Relaxed structures from a DFT study of these cases:
- an O vacancy with added N near the interface of amorphous Al2O3 on amorphous In3GaZn2O8
- an O vacancy near the interface of amorphous Al2O3 on amorphous In3GaZn2O8

They can include metastable forms and reference structures, such as a clean host or a free molecule. Learned potentials proposed many of the starting structures, and made any amorphous part.

A periodic cell (Al52Ga10In30NO157Zn20, charge -1), relaxed in HSE06:
270
Lattice="11 0 0 0 11 0 0 0 26.1985" pbc="T T T"
O 7.542 9.47 0.232
O 0.333 10.06 0.188
In 8.224 3.52 0.427
O 5.515 7.188 0.578
In 2.584 3.745 0.67
Zn 6.934 0.229 0.803
Zn 3.611 0.341 0.775
O 9.243 5.161 1.018
Ga 5.742 5.313 1.033
O 5.999 3.183 1.128
In 3.45 7.462 1.087
O 1.301 7.706 1.119
In 9.381 9.079 1.082
O 3.876 5.216 1.409
In 0.102 5.998 1.433
Zn 0.043 2.402 1.627
O 9.171 2.26 1.735
O 3.264 9.665 1.728
O 3.302 2.032 1.921
Zn 1.329 9.722 1.943
O 1.045 3.964 2.269
O 5.84 0.128 2.403
O 9.495 7.465 2.378
O 0.864 0.777 2.559
O 8.866 10.488 2.574
O 6.536 5.672 2.719
Zn 8.477 5.711 2.74
In 5.376 2.125 2.783
O 3.905 7.256 3.128
Zn 4.174 5.174 3.424
Ga 10.323 0.071 3.526
Ga 2.342 1.52 3.475
Zn 8.878 2.696 3.588
O 0.581 6.487 3.613
O 0.254 9.426 3.627
In 4.257 9.424 3.571
O 7.162 1.917 3.958
O 9.453 4.497 4.032
Ga 10.21 7.725 4.112
O 6.148 8.911 4.114
O 4.771 3.502 4.186
In 7.254 10.684 4.169
O 3.494 0.308 4.282
In 0.655 4.42 4.319
Zn 2.33 7.075 4.3
O 10.091 1.48 4.62
In 6.459 6.919 4.598
O 2.688 5.24 4.811
O 1.779 2.559 4.889
O 8.554 7.224 4.967
O 2.957 8.671 5.222
Zn 1.203 9.471 5.369
O 6.849 5.074 5.636
O 8.842 10.201 5.593
In 6.33 2.885 5.651
O 10.862 8.094 5.895
O 6.277 0.382 5.977
Zn 4.293 0.474 6.048
In 8.963 4.848 6.121
In 3.115 3.877 6.224
O 0.154 4.815 6.309
O 5.155 6.971 6.27
In 9.125 1.095 6.497
Zn 1.189 1.552 6.534
O 4.492 2.358 6.597
N 8.121 2.953 6.762
In 8.886 8.41 6.82
O 1.303 10.612 6.864
Zn 0.36 6.558 7.057
In 3.866 8.246 7.139
Zn 5.869 5.487 7.286
O 10.67 1.775 7.633
O 9.348 6.402 7.614
O 4.297 10.271 7.645
O 2.11 2.839 7.757
O 1.785 7.736 7.883
O 7.17 8.708 7.966
In 6.429 10.73 8.002
O 4.177 4.696 8.055
Ga 0.942 9.454 8.211
O 8.34 0.46 8.422
In 3.999 2.517 8.686
In 7.75 2.792 8.821
O 10.2 9.111 8.778
O 6.785 4.891 8.948
O 5.929 1.68 8.951
In 0.348 2.992 9.107
Zn 8.632 5.599 9.232
O 4.358 7.994 9.239
O 9.444 3.86 9.733
Zn 2.251 7.498 9.832
O 1.81 9.651 9.842
In 6.539 8.109 9.851
In 3.942 10.098 9.856
O 3.243 1.068 9.989
In 4.8 5.227 10.021
In 9.256 0.109 10.193
O 6.045 10.123 10.225
Ga 10.135 8.061 10.342
O 1.75 3.762 10.415
O 8.491 7.192 10.42
O 10.835 1.358 10.469
Zn 1.492 0.442 10.67
O 4.579 3.277 10.701
O 0.508 6.927 10.68
Zn 5.945 1.713 10.936
O 7.951 1.728 10.882
O 3.182 6.3 11.063
O 5.984 6.506 11.167
Ga 2.947 2.799 11.548
O 9.827 9.523 11.526
In 9.248 2.979 11.86
In 1.385 5.323 11.874
O 3.701 9.513 12.007
Zn 7.841 6.409 12.166
O 2.098 1.329 12.321
In 4.456 7.468 12.296
O 10.812 4.035 12.517
O 5.346 1.202 12.681
O 7.975 4.555 12.69
Zn 5.534 10.321 12.687
O 2.869 4.109 12.846
O 6.191 8.536 12.768
Ga 9.912 8.964 13.305
O 10.031 1.436 13.352
O 8.674 7.594 13.524
Ga 0.854 1.451 13.623
In 2.459 9.447 13.659
O 0.611 8.386 13.765
O 3.386 7.527 14.015
O 0.901 5.669 14.066
Ga 5.903 1.946 14.234
Al 10.982 4.212 14.242
O 5.621 3.807 14.253
Al 7.401 4.171 14.294
Zn 3.798 4.409 14.401
O 7.691 2.406 14.508
In 7.124 8.567 14.604
O 1.353 10.951 14.574
O 6.372 10.524 14.684
O 0.979 2.872 14.78
O 9.412 9.936 14.83
Al 0.745 7.098 14.98
In 9.163 1.094 15.238
O 9.557 4.426 15.285
O 7.288 5.626 15.398
O 3.075 9.382 15.732
O 4.047 5.769 15.903
O 10.195 7.257 15.882
Al 3.637 7.631 15.851
O 5.63 7.672 15.942
O 5.255 1.561 15.976
Al 8.965 5.968 16.01
O 1.924 6.897 16.245
Al 6.172 0.068 16.326
O 3.031 3.532 16.301
Al 9.762 8.969 16.308
Al 1.833 10.525 16.269
Al 5.757 5.854 16.411
Al 1.25 2.64 16.551
O 8.073 8.474 16.626
O 10.417 2.056 16.723
Al 2.389 5.204 16.708
O 7.856 0.403 16.812
O 2.088 1.137 16.886
O 0.29 9.726 16.933
Al 4.55 2.87 16.979
O 0.687 4.338 17.045
O 5.725 4.192 17.25
Al 9.788 3.643 17.282
O 5.503 9.843 17.398
Al 6.53 8.271 17.494
O 8.89 5.222 17.622
O 8.048 2.92 17.783
O 3.857 7.755 17.868
O 6.604 6.423 17.971
Al 7.263 4.473 18.122
O 2.59 10.264 18.227
Al 7.922 1.276 18.341
Al 4.083 9.41 18.337
O 4.2 2.05 18.476
O 2.553 5.321 18.461
Al 2.543 1.142 18.719
Al 0.83 9.645 18.671
O 1.438 2.596 18.775
Al 2.693 6.984 18.948
O 10.212 3.534 19.129
Al 1.085 4.399 19.057
O 6.467 0.651 19.151
O 1.317 8.029 19.164
O 6.803 8.562 19.247
O 10.144 9.131 19.272
O 9.321 0.93 19.367
O 0.04 5.798 19.437
O 0.779 0.242 19.539
Al 10.879 1.893 19.495
Al 7.194 6.833 19.698
O 7.471 4.771 19.875
Al 9.425 5.073 19.893
Al 10.645 7.474 19.903
Al 5.069 1.579 19.979
O 8.907 6.842 20.021
O 4.511 9.398 20.129
Al 6.358 10.029 20.274
Al 9.466 10.399 20.253
O 3.329 0.916 20.411
O 3.412 6.817 20.549
O 1.811 4.347 20.896
O 5.909 6.426 20.875
O 5.899 2.867 20.978
O 7.952 10.249 21.047
O 0.431 1.941 21.244
Al 6.119 4.669 21.322
Al 4.804 7.804 21.291
Al 0.938 0.23 21.447
O 5.551 0.402 21.369
O 2.051 9.854 21.533
Al 3.769 10.512 21.473
O 9.817 4.669 21.59
Al 2.918 5.528 21.635
O 0.121 7.469 21.615
O 10.393 10.451 21.727
O 6.143 8.831 21.946
Al 1.339 3.134 22.081
O 4.332 4.602 22.205
Al 6.499 1.705 22.313
Al 1.669 8.188 22.379
Al 0.075 5.787 22.489
O 3.595 8.308 22.573
Al 7.522 9.621 22.635
O 8.154 2.331 22.691
O 7.156 4.884 22.829
O 1.85 6.333 22.786
O 2.727 2.454 23.01
Al 8.813 4.161 22.967
O 0.589 4.073 23.326
O 3.95 10.95 23.276
O 0.997 0.45 23.416
O 8.94 8.935 23.446
Al 10.416 10.027 23.418
O 6.979 0.11 23.532
Al 4.118 3.425 23.514
O 5.559 2.41 23.683
O 9.752 5.917 23.714
O 0.709 8.835 23.845
Al 2.624 0.892 23.872
O 4.964 6.458 24.056
Al 6.507 5.782 24.23
Al 4.098 7.922 24.203
Al 8.569 1.587 24.264
Al 5.379 10.821 24.325
Al 9.195 7.41 24.385
O 9.812 0.349 24.547
O 9.325 3.388 24.597
O 7.503 7.144 24.816
O 5.339 9.119 24.794
Al 0.062 3.83 24.971
O 3.986 3.391 25.297
O 2.77 8.049 25.331
Al 0.516 0.596 25.352
O 2.333 0.621 25.545
O 7.45 1.802 25.633
Al 5.665 2.581 25.584
O 6.568 4.645 25.582
Al 0.969 8.411 25.609
O 5.17 0.768 25.811
O 10.209 7.793 25.76
Al 6.499 8.233 25.804
O 0.416 2.308 25.855
O 1.013 4.919 25.977

A periodic cell (Al52Ga10In30O158Zn20), relaxed in r2SCAN:
270
Lattice="11 0 0 0 11 0 0 0 26.1985" pbc="T T T"
O 0.319 10.123 0.214
O 7.527 9.515 0.254
In 8.221 3.522 0.45
In 2.535 3.814 0.601
O 5.537 7.198 0.613
Zn 6.878 0.257 0.841
Zn 3.567 0.415 0.783
O 9.198 5.216 0.983
Ga 5.71 5.302 1.03
In 3.473 7.514 1.099
O 1.326 7.803 1.142
In 9.388 9.19 1.075
O 5.961 3.204 1.171
In 0.041 6.134 1.295
O 3.838 5.263 1.424
Zn 0.021 2.497 1.606
O 3.249 9.739 1.733
O 9.169 2.283 1.811
O 3.264 2.1 1.92
Zn 1.32 9.741 1.98
O 1.012 4.08 2.157
O 9.406 7.552 2.375
O 5.816 0.157 2.47
O 0.826 0.869 2.567
O 8.836 10.582 2.605
O 6.516 5.646 2.708
Zn 8.45 5.751 2.708
In 5.303 2.172 2.839
O 3.94 7.335 3.161
Zn 4.071 5.217 3.428
Ga 10.326 0.165 3.501
Ga 2.306 1.602 3.48
O 0.569 6.628 3.526
In 4.285 9.547 3.549
Zn 8.859 2.69 3.668
O 0.218 9.497 3.659
O 7.118 1.994 4.007
O 9.428 4.506 3.976
Ga 10.15 7.784 4.085
In 0.645 4.61 4.151
O 6.14 8.965 4.192
In 7.264 10.74 4.219
O 3.512 0.439 4.271
O 4.626 3.549 4.263
Zn 2.314 7.212 4.276
In 6.332 6.913 4.479
O 10.039 1.428 4.8
O 1.695 2.755 4.778
O 2.606 5.374 4.832
O 8.496 7.064 4.938
O 2.865 8.831 5.221
Zn 1.087 9.489 5.455
O 6.735 5.026 5.567
O 8.811 9.971 5.558
In 6.274 2.823 5.742
O 10.811 7.977 5.879
O 6.277 0.452 6.014
In 8.835 4.968 5.999
Zn 4.247 0.426 6.06
In 3.166 3.891 6.135
O 4.931 6.885 6.06
O 0.058 4.705 6.2
Zn 0.525 2.682 6.344
O 4.416 2.287 6.616
In 9.735 0.427 6.691
In 8.808 8.215 6.813
O 7.969 3.185 6.869
Zn 0.345 6.433 7.044
O 0.674 10.561 6.985
In 3.795 8.192 7.081
Zn 5.773 5.562 7.181
O 9.359 6.283 7.641
O 4.263 10.211 7.603
O 10.273 2.171 7.679
O 1.978 2.935 7.712
O 7.071 8.634 7.829
O 1.706 7.642 7.864
O 4.204 4.617 8.015
In 6.445 10.668 7.994
Ga 0.81 9.293 8.294
O 8.473 0.259 8.407
In 8.175 2.392 8.745
In 3.973 2.494 8.666
O 6.091 1.689 8.877
O 6.612 5.716 8.891
O 10.089 8.966 8.908
O 4.292 7.845 9.153
In 0.411 2.925 9.268
Zn 8.563 5.473 9.255
In 6.529 7.802 9.684
O 9.381 3.792 9.829
Zn 2.239 7.42 9.842
O 1.818 9.54 9.822
In 3.96 9.962 9.797
O 3.333 0.979 9.937
In 4.734 5.269 10.012
O 6.077 9.919 10.156
O 10.925 1.127 10.297
In 9.298 10.877 10.316
Ga 10.108 7.874 10.446
O 1.862 3.696 10.467
O 8.477 7.045 10.493
O 4.64 3.258 10.648
Zn 1.606 0.34 10.672
O 0.52 6.778 10.669
O 8.048 1.533 10.892
Zn 6.029 1.767 10.857
O 3.168 6.279 11.105
O 5.948 6.41 11.339
Ga 3.07 2.743 11.607
O 9.866 9.354 11.621
In 1.425 5.26 11.939
O 3.708 9.447 11.941
In 9.156 2.901 12.006
O 2.155 1.269 12.305
Zn 7.778 6.37 12.257
Zn 5.614 10.282 12.342
In 4.491 7.425 12.384
O 10.819 3.94 12.525
O 5.415 1.14 12.564
O 7.922 4.487 12.718
O 6.219 8.575 12.814
O 2.931 4.052 12.883
O 10.06 1.319 13.313
Ga 9.927 8.842 13.398
Ga 0.883 1.411 13.602
O 8.657 7.492 13.629
In 2.494 9.438 13.648
O 0.647 8.331 13.789
O 3.359 7.508 14.042
O 0.919 5.618 14.086
Ga 5.976 1.688 14.238
O 5.596 3.589 14.266
Al 7.312 4.069 14.308
Al 10.991 4.163 14.259
O 7.754 2.323 14.444
Zn 3.832 4.289 14.469
In 7.137 8.665 14.636
O 1.36 10.918 14.57
O 6.44 10.671 14.724
O 0.991 2.817 14.778
O 9.401 9.872 14.868
Al 0.772 7.055 15.013
In 9.206 1.032 15.263
O 9.584 4.387 15.312
O 7.255 5.535 15.396
O 3.109 9.377 15.737
O 4.063 5.745 15.895
O 10.215 7.224 15.907
Al 3.657 7.623 15.871
O 5.643 7.669 15.942
O 5.288 1.536 16.044
Al 8.945 5.948 15.972
O 3.045 3.504 16.309
O 1.947 6.885 16.279
Al 1.856 10.504 16.27
Al 6.216 0.079 16.423
Al 5.76 5.844 16.428
Al 9.776 8.927 16.371
Al 1.266 2.615 16.563
O 10.436 2.036 16.743
Al 2.41 5.184 16.714
O 8.077 8.445 16.653
O 7.919 0.358 16.877
O 2.105 1.113 16.889
O 0.311 9.709 16.939
Al 4.569 2.849 16.998
O 0.707 4.326 17.036
Al 9.794 3.647 17.258
O 5.718 4.186 17.282
O 5.519 9.819 17.42
Al 6.535 8.251 17.517
O 8.883 5.223 17.609
O 8.051 2.909 17.771
O 3.878 7.741 17.88
O 6.602 6.419 17.987
Al 7.27 4.462 18.128
O 2.606 10.246 18.245
Al 7.94 1.28 18.376
Al 4.097 9.396 18.359
O 4.19 2.043 18.5
O 2.575 5.304 18.468
Al 2.545 1.126 18.731
Al 0.845 9.636 18.678
O 1.445 2.588 18.769
Al 2.702 6.971 18.952
O 10.213 3.533 19.122
Al 1.1 4.392 19.058
O 6.466 0.649 19.162
O 1.326 8.021 19.175
O 6.822 8.562 19.271
O 10.144 9.127 19.266
O 9.324 0.934 19.411
O 0.054 5.79 19.448
O 0.789 0.239 19.534
Al 10.88 1.893 19.489
Al 7.206 6.83 19.711
O 7.479 4.758 19.884
Al 9.434 5.065 19.897
Al 10.653 7.468 19.909
Al 5.057 1.575 19.994
O 8.919 6.837 20.028
O 4.526 9.39 20.151
Al 6.369 10.025 20.294
Al 9.461 10.384 20.267
O 3.32 0.904 20.44
O 3.419 6.82 20.557
O 1.827 4.337 20.89
O 5.919 6.428 20.886
O 5.889 2.866 20.988
O 7.956 10.249 21.082
O 0.429 1.94 21.241
Al 6.118 4.671 21.319
Al 4.815 7.801 21.305
Al 0.944 0.23 21.432
O 5.553 0.395 21.393
O 2.047 9.85 21.548
Al 3.77 10.495 21.501
O 9.8 4.679 21.608
Al 2.921 5.527 21.635
O 0.117 7.473 21.629
O 10.403 10.442 21.731
O 6.152 8.821 21.991
Al 1.35 3.126 22.072
O 4.342 4.614 22.211
Al 6.483 1.707 22.313
Al 1.67 8.186 22.387
Al 0.079 5.788 22.504
O 3.604 8.32 22.583
O 8.145 2.308 22.684
Al 7.533 9.615 22.673
O 7.157 4.877 22.834
O 1.86 6.335 22.793
Al 8.784 4.096 22.942
O 2.736 2.449 23.006
O 0.592 4.067 23.306
O 3.949 10.945 23.311
O 0.979 0.459 23.434
Al 10.434 10.055 23.43
Al 4.119 3.431 23.51
O 8.959 8.946 23.494
O 7 0.123 23.581
O 5.559 2.409 23.701
O 9.819 5.921 23.782
Al 2.614 0.896 23.877
O 0.716 8.848 23.863
O 4.981 6.47 24.087
Al 6.525 5.781 24.24
Al 4.118 7.94 24.209
Al 8.507 1.544 24.273
Al 9.227 7.412 24.422
Al 5.38 10.835 24.362
O 9.8 0.366 24.576
O 9.284 3.393 24.596
O 5.358 9.129 24.82
Al 0.007 3.917 24.935
O 7.53 7.135 24.854
O 3.978 3.429 25.296
O 2.791 8.092 25.341
Al 0.49 0.669 25.363
O 2.306 0.683 25.56
Al 5.654 2.619 25.605
O 6.542 4.615 25.581
Al 1 8.47 25.617
O 7.434 1.807 25.682
O 5.151 0.794 25.846
O 10.241 7.798 25.818
Al 6.52 8.238 25.826
O 0.404 2.398 25.854
O 0.986 5.035 25.893
